Relaxed structures from a DFT study of Fe on Y's site in YAl3N4 (Cm)

They can include metastable forms and reference structures, such as a clean host or a free molecule. Learned potentials proposed many of the starting structures, and made any amorphous part.

A periodic cell (Al27FeN36Y8, charge +2, net moment 3 μB), relaxed in DD-RSH-CAM:
72
Lattice="0 -9.8123 0 9.1326 0 5.0285 -8.6343 -4.9061 5.0669" pbc="T T T"
N 0.101 -8.481 1.223
N 0.102 -1.329 1.223
N 0.134 -4.906 1.265
Al 1.894 -8.251 2.067
Al 1.831 -4.904 2.058
Al 1.894 -1.559 2.067
Al -1.394 -11.375 2.437
Al -1.396 -8.247 2.438
Al -1.345 -4.905 2.386
N -1.199 -6.574 3.358
N 4.724 -4.907 3.415
N -1.198 -3.236 3.36
N -1.251 -9.811 3.47
N 4.742 -8.183 3.482
N 4.741 -1.63 3.48
N 1.287 -8.194 3.887
N 1.29 -4.905 3.918
N 1.286 -1.613 3.887
N -4.647 -9.81 3.974
N -4.627 -6.518 4
N -4.628 -3.29 4
Al 0.417 -6.551 4.391
Al 0.419 -3.257 4.391
Al -5.528 -11.453 4.478
Al 0.382 -9.81 4.452
Al -5.528 -8.168 4.477
Al 6.327 -8.111 4.515
Al -5.539 -4.904 4.535
Al 6.345 -4.904 4.452
Al 6.326 -1.698 4.513
Y 3.217 -4.901 5.034
Y -8.604 -11.53 5.08
Y -2.735 -9.813 5.082
Y 3.192 -8.165 5.058
Y -8.603 -8.093 5.08
Y -2.66 -6.515 5.061
Y -2.66 -3.302 5.061
Y 3.193 -1.651 5.055
N -2.566 -11.487 6.386
N 3.324 -9.814 6.376
N -2.568 -8.141 6.387
N 3.333 -6.518 6.413
N 3.333 -3.292 6.415
N -5.875 -11.48 6.517
N 0.094 -9.812 6.495
N 6.007 -8.176 6.496
N -5.876 -8.141 6.514
N 0.14 -6.553 6.475
N -2.46 -4.908 6.522
N 6.01 -4.904 6.491
N 0.14 -3.258 6.476
N 6.007 -1.632 6.496
N -5.736 -4.904 6.556
Al -0.851 -11.448 7.132
Al 5.019 -9.81 7.13
Al -0.852 -8.176 7.131
Al 5.043 -6.517 7.145
Al -0.688 -4.905 7.078
Al 5.043 -3.291 7.145
Al -4.029 -11.466 7.523
Al 1.858 -9.813 7.505
Al -4.031 -8.16 7.524
Al 1.861 -6.562 7.51
Al 1.86 -3.251 7.511
Al -4.002 -4.906 7.564
N 1.976 -11.443 8.499
N 1.976 -8.182 8.497
N 1.849 -4.907 8.615
N -1.385 -11.443 9.019
N -1.384 -8.177 9.018
N -1.294 -4.904 9.037
Fe 0.508 -4.906 9.995
